Relaxed structures from a DFT study of Si on Ge's site at the I3 (T2) stacking fault on (0001) in Ge (P63/mmc)

They can include metastable forms, forms that only their symmetry keeps from distorting, and reference structures, such as a clean host or a free molecule. Many lattices were held, and may come from another functional. Learned potentials proposed many of the starting structures, and made any amorphous part.

A periodic cell with the fault and a point defect at one site (191 Ge and 1 Si atoms), relaxed in r2SCAN:
192
Lattice="11.9986 -6.9274 0 0 13.8548 0 0 0 26.3789" pbc="T T T"
Ge 6 -3.462 0.023
Ge 9.999 -3.463 0.024
Ge 0.007 0.005 0.03
Ge 3.995 0.004 0.03
Ge 7.999 0.001 0.023
Ge 2.001 3.458 0.031
Ge 6.001 3.465 0.024
Ge 10.001 3.465 0.023
Ge 0.001 6.927 0.023
Ge 4 6.927 0.023
Ge 8.001 6.928 0.023
Ge 2.001 10.391 0.024
Ge 5.995 -3.458 2.494
Ge 9.999 -3.462 2.495
Ge 0.035 0.02 2.506
Ge 3.967 0.02 2.507
Ge 7.993 0.002 2.495
Ge 2 3.426 2.507
Ge 6.001 3.465 2.495
Ge 10.005 3.469 2.494
Ge 0.002 6.922 2.494
Ge 3.998 6.921 2.494
Ge 8.007 6.93 2.494
Ge 2.001 10.391 2.495
Ge 10.009 -5.772 3.325
Ge 3.993 -2.3 3.325
Ge 7.997 -2.308 3.326
Si 2 1.155 3.322
Ge 5.988 1.156 3.325
Ge 9.998 1.155 3.324
Ge 0.004 4.609 3.325
Ge 3.995 4.609 3.325
Ge 8.001 4.619 3.325
Ge 1.999 8.081 3.325
Ge 5.999 8.082 3.324
Ge 0.006 11.555 3.325
Ge 9.999 -5.772 5.796
Ge 3.999 -2.308 5.796
Ge 7.999 -2.309 5.797
Ge 2 1.155 5.753
Ge 5.998 1.155 5.796
Ge 9.998 1.155 5.796
Ge 0 4.618 5.796
Ge 3.999 4.618 5.796
Ge 7.999 4.619 5.796
Ge 2 8.082 5.796
Ge 5.999 8.082 5.796
Ge 0 11.546 5.796
Ge 6 -3.463 6.627
Ge 10 -3.463 6.627
Ge 0.006 0.004 6.618
Ge 3.995 0.004 6.618
Ge 7.999 0.001 6.627
Ge 2 3.458 6.618
Ge 6 3.465 6.627
Ge 10 3.465 6.626
Ge 0.001 6.928 6.626
Ge 4 6.928 6.627
Ge 8 6.928 6.626
Ge 2 10.392 6.627
Ge 5.998 -3.463 9.101
Ge 9.998 -3.463 9.101
Ge 0.003 0.002 9.094
Ge 3.995 0.003 9.095
Ge 7.998 0.001 9.101
Ge 1.999 3.46 9.095
Ge 5.999 3.464 9.101
Ge 9.999 3.464 9.1
Ge 0 6.927 9.101
Ge 3.999 6.927 9.101
Ge 7.999 6.928 9.101
Ge 1.999 10.391 9.101
Ge 10 -5.774 9.925
Ge 3.998 -2.307 9.925
Ge 7.997 -2.309 9.928
Ge 1.998 1.154 9.93
Ge 5.996 1.154 9.925
Ge 9.998 1.154 9.928
Ge 0 4.617 9.925
Ge 3.997 4.617 9.925
Ge 7.998 4.618 9.928
Ge 1.999 8.081 9.928
Ge 5.998 8.082 9.928
Ge -0.001 11.547 9.925
Ge 10 -5.773 12.379
Ge 4 -2.307 12.379
Ge 7.999 -2.308 12.381
Ge 2 1.155 12.382
Ge 5.998 1.155 12.379
Ge 9.999 1.155 12.38
Ge 0.001 4.619 12.379
Ge 3.999 4.618 12.379
Ge 7.999 4.619 12.38
Ge 2 8.083 12.38
Ge 6 8.083 12.38
Ge 0 11.548 12.379
Ge 7.999 -4.618 13.207
Ge 1.999 -1.155 13.208
Ge 5.999 -1.154 13.208
Ge 9.999 -1.155 13.207
Ge -0.001 2.31 13.208
Ge 3.999 2.309 13.208
Ge 7.998 2.309 13.207
Ge 1.999 5.773 13.208
Ge 5.998 5.773 13.207
Ge 9.998 5.773 13.208
Ge -0.001 9.238 13.207
Ge 3.999 9.238 13.207
Ge 7.999 -4.618 15.685
Ge 1.999 -1.155 15.686
Ge 5.999 -1.154 15.686
Ge 9.998 -1.154 15.685
Ge -0.001 2.31 15.686
Ge 3.999 2.309 15.686
Ge 7.998 2.309 15.685
Ge 1.999 5.773 15.686
Ge 5.998 5.773 15.685
Ge 9.998 5.773 15.686
Ge -0.001 9.237 15.685
Ge 3.999 9.237 15.685
Ge 9.999 -5.772 16.513
Ge 4 -2.309 16.513
Ge 8 -2.309 16.513
Ge 2 1.155 16.513
Ge 6 1.156 16.513
Ge 9.999 1.155 16.513
Ge 0 4.619 16.513
Ge 4 4.619 16.513
Ge 7.999 4.619 16.513
Ge 2 8.083 16.513
Ge 6 8.083 16.513
Ge 0 11.546 16.513
Ge 9.998 -5.773 18.966
Ge 3.999 -2.31 18.966
Ge 7.998 -2.31 18.967
Ge 11.997 -2.309 18.966
Ge 1.999 1.154 18.966
Ge 5.999 1.155 18.966
Ge 9.998 1.154 18.966
Ge 3.999 4.618 18.966
Ge 7.998 4.618 18.967
Ge 1.998 8.082 18.967
Ge 5.998 8.082 18.966
Ge -0.001 11.545 18.966
Ge 5.999 -3.463 19.795
Ge 9.999 -3.464 19.795
Ge 0 0 19.793
Ge 4 0 19.792
Ge 7.999 0 19.794
Ge 2 3.464 19.793
Ge 5.999 3.464 19.796
Ge 9.999 3.464 19.794
Ge 0 6.927 19.795
Ge 3.999 6.928 19.794
Ge 7.999 6.928 19.794
Ge 2 10.392 19.795
Ge 6 -3.463 22.27
Ge 10.001 -3.463 22.27
Ge 0.001 0.001 22.266
Ge 4.001 0.001 22.266
Ge 7.999 0.001 22.269
Ge 2.001 3.465 22.266
Ge 6 3.464 22.271
Ge 10.001 3.465 22.269
Ge 0.001 6.927 22.27
Ge 4.001 6.927 22.269
Ge 8.001 6.929 22.269
Ge 2.001 10.393 22.27
Ge 10 -5.773 23.102
Ge 3.999 -2.307 23.102
Ge 7.999 -2.309 23.1
Ge 2 1.155 23.094
Ge 5.998 1.154 23.102
Ge 9.999 1.155 23.1
Ge 0.002 4.617 23.102
Ge 3.998 4.618 23.102
Ge 7.999 4.619 23.099
Ge 2 8.082 23.099
Ge 5.999 8.082 23.1
Ge 0 11.548 23.102
Ge 10.002 -5.773 25.575
Ge 3.998 -2.306 25.575
Ge 7.999 -2.309 25.571
Ge 2 1.155 25.564
Ge 5.996 1.154 25.575
Ge 9.999 1.155 25.572
Ge 0.002 4.616 25.575
Ge 3.998 4.616 25.575
Ge 7.999 4.618 25.571
Ge 2 8.082 25.571
Ge 5.999 8.082 25.572
Ge 0.001 11.549 25.575

A periodic cell with the fault and a point defect at one site (191 Ge and 1 Si atoms), relaxed in r2SCAN:
192
Lattice="11.9986 -6.9274 0 0 13.8548 0 0 0 26.3789" pbc="T T T"
Ge 6.001 -3.463 0.023
Ge 10.005 -3.471 0.022
Si 0.001 0.001 0.018
Ge 3.989 0 0.023
Ge 8 0.001 0.022
Ge 1.994 3.456 0.023
Ge 5.998 3.463 0.023
Ge 10.004 3.474 0.022
Ge 0.001 6.93 0.023
Ge 4 6.928 0.022
Ge 8.01 6.927 0.022
Ge 1.996 10.401 0.023
Ge 0 0.001 2.45
Ge 6 -3.463 2.494
Ge 10 -3.463 2.493
Ge 3.999 0.001 2.494
Ge 7.999 0.001 2.493
Ge 2 3.464 2.493
Ge 6 3.464 2.494
Ge 9.999 3.465 2.493
Ge 0 6.928 2.494
Ge 4 6.928 2.493
Ge 8 6.928 2.493
Ge 2 10.392 2.493
Ge 10.004 -5.776 3.315
Ge 3.999 -2.309 3.324
Ge 7.999 -2.309 3.324
Ge 1.993 1.151 3.315
Ge 5.998 1.155 3.324
Ge 9.998 1.155 3.324
Ge -0.001 4.618 3.324
Ge 3.999 4.618 3.324
Ge 7.999 4.618 3.324
Ge 1.999 8.083 3.324
Ge 5.999 8.082 3.324
Ge -0.001 11.553 3.315
Ge 10.002 -5.774 5.789
Ge 3.999 -2.309 5.796
Ge 7.999 -2.309 5.795
Ge 1.996 1.153 5.789
Ge 5.998 1.155 5.796
Ge 9.998 1.155 5.796
Ge 0 4.619 5.796
Ge 3.999 4.618 5.796
Ge 7.998 4.618 5.795
Ge 1.999 8.083 5.796
Ge 5.999 8.082 5.795
Ge 0 11.55 5.789
Ge 6 -3.463 6.627
Ge 10 -3.465 6.624
Ge 0.001 0.001 6.628
Ge 3.998 0.002 6.624
Ge 8 0.001 6.627
Ge 2 3.463 6.624
Ge 6 3.465 6.627
Ge 10.001 3.466 6.624
Ge 0.001 6.929 6.627
Ge 4 6.928 6.627
Ge 8.002 6.929 6.624
Ge 1.999 10.394 6.624
Ge 5.999 -3.463 9.101
Ge 9.999 -3.464 9.099
Ge 0 0.001 9.102
Ge 3.999 0.001 9.1
Ge 7.999 0.001 9.101
Ge 2 3.463 9.099
Ge 5.999 3.464 9.101
Ge 10 3.465 9.099
Ge 0 6.928 9.101
Ge 3.999 6.928 9.101
Ge 8 6.929 9.099
Ge 1.999 10.392 9.1
Ge 9.998 -5.773 9.929
Ge 3.998 -2.309 9.927
Ge 7.998 -2.309 9.928
Ge 1.999 1.155 9.929
Ge 5.998 1.155 9.928
Ge 9.998 1.155 9.928
Ge -0.001 4.618 9.927
Ge 3.998 4.618 9.928
Ge 7.999 4.619 9.927
Ge 1.999 8.082 9.928
Ge 5.999 8.082 9.928
Ge -0.001 11.546 9.929
Ge 9.999 -5.772 12.381
Ge 4 -2.308 12.381
Ge 8 -2.308 12.381
Ge 2 1.156 12.382
Ge 6 1.155 12.381
Ge 9.999 1.156 12.381
Ge 0.001 4.619 12.38
Ge 4 4.619 12.381
Ge 8 4.619 12.38
Ge 2 8.083 12.381
Ge 6 8.083 12.381
Ge 0.001 11.547 12.382
Ge 7.998 -4.618 13.208
Ge 2 -1.154 13.209
Ge 5.999 -1.154 13.209
Ge 9.999 -1.154 13.209
Ge 0 2.31 13.209
Ge 3.999 2.31 13.209
Ge 7.999 2.31 13.209
Ge 1.999 5.773 13.209
Ge 5.999 5.773 13.209
Ge 9.998 5.773 13.209
Ge 0 9.237 13.209
Ge 3.999 9.237 13.209
Ge 7.998 -4.617 15.686
Ge 2 -1.154 15.686
Ge 5.999 -1.154 15.687
Ge 9.999 -1.154 15.687
Ge 0 2.31 15.686
Ge 3.999 2.31 15.686
Ge 7.998 2.31 15.687
Ge 1.999 5.774 15.687
Ge 5.999 5.773 15.687
Ge 9.998 5.773 15.686
Ge 0 9.237 15.686
Ge 3.999 9.237 15.687
Ge 9.999 -5.771 16.513
Ge 4 -2.308 16.515
Ge 8 -2.308 16.514
Ge 2 1.156 16.513
Ge 5.999 1.156 16.515
Ge 9.999 1.156 16.514
Ge 0 4.619 16.515
Ge 4 4.619 16.514
Ge 7.999 4.62 16.515
Ge 2 8.084 16.515
Ge 6 8.083 16.514
Ge 0 11.547 16.513
Ge 9.998 -5.773 18.965
Ge 3.998 -2.309 18.969
Ge 7.998 -2.309 18.968
Ge 11.997 -2.31 18.969
Ge 1.999 1.155 18.965
Ge 5.997 1.155 18.968
Ge 9.998 1.156 18.968
Ge 3.998 4.618 18.968
Ge 7.998 4.619 18.969
Ge 1.998 8.083 18.968
Ge 5.999 8.082 18.968
Ge -0.001 11.546 18.965
Ge 5.999 -3.463 19.794
Ge 9.999 -3.465 19.796
Ge 0 0.001 19.79
Ge 3.998 0.001 19.796
Ge 7.999 0.001 19.794
Ge 1.999 3.463 19.796
Ge 5.999 3.464 19.795
Ge 10 3.465 19.796
Ge 0 6.928 19.795
Ge 3.999 6.928 19.794
Ge 8 6.929 19.796
Ge 1.998 10.393 19.796
Ge 6 -3.463 22.269
Ge 10 -3.465 22.272
Ge 0 0.001 22.262
Ge 3.997 0.001 22.272
Ge 8 0.001 22.269
Ge 1.999 3.462 22.272
Ge 5.999 3.464 22.269
Ge 10.001 3.467 22.272
Ge 0.001 6.929 22.269
Ge 4 6.928 22.269
Ge 8.002 6.929 22.272
Ge 1.998 10.394 22.272
Ge 10.004 -5.776 23.107
Ge 4 -2.309 23.1
Ge 7.999 -2.309 23.099
Ge 1.994 1.152 23.107
Ge 5.998 1.155 23.1
Ge 9.999 1.156 23.1
Ge 0 4.619 23.1
Ge 3.998 4.618 23.1
Ge 7.998 4.618 23.1
Ge 1.999 8.083 23.1
Ge 6 8.082 23.099
Ge 0 11.553 23.107
Ge 10.032 -5.792 25.583
Ge 4 -2.31 25.572
Ge 8.003 -2.313 25.571
Ge 1.966 1.136 25.583
Ge 5.992 1.153 25.571
Ge 10 1.161 25.571
Ge -0.001 4.62 25.571
Ge 3.994 4.614 25.571
Ge 7.997 4.618 25.571
Ge 1.998 8.089 25.571
Ge 6.006 8.081 25.571
Ge 0 11.584 25.583
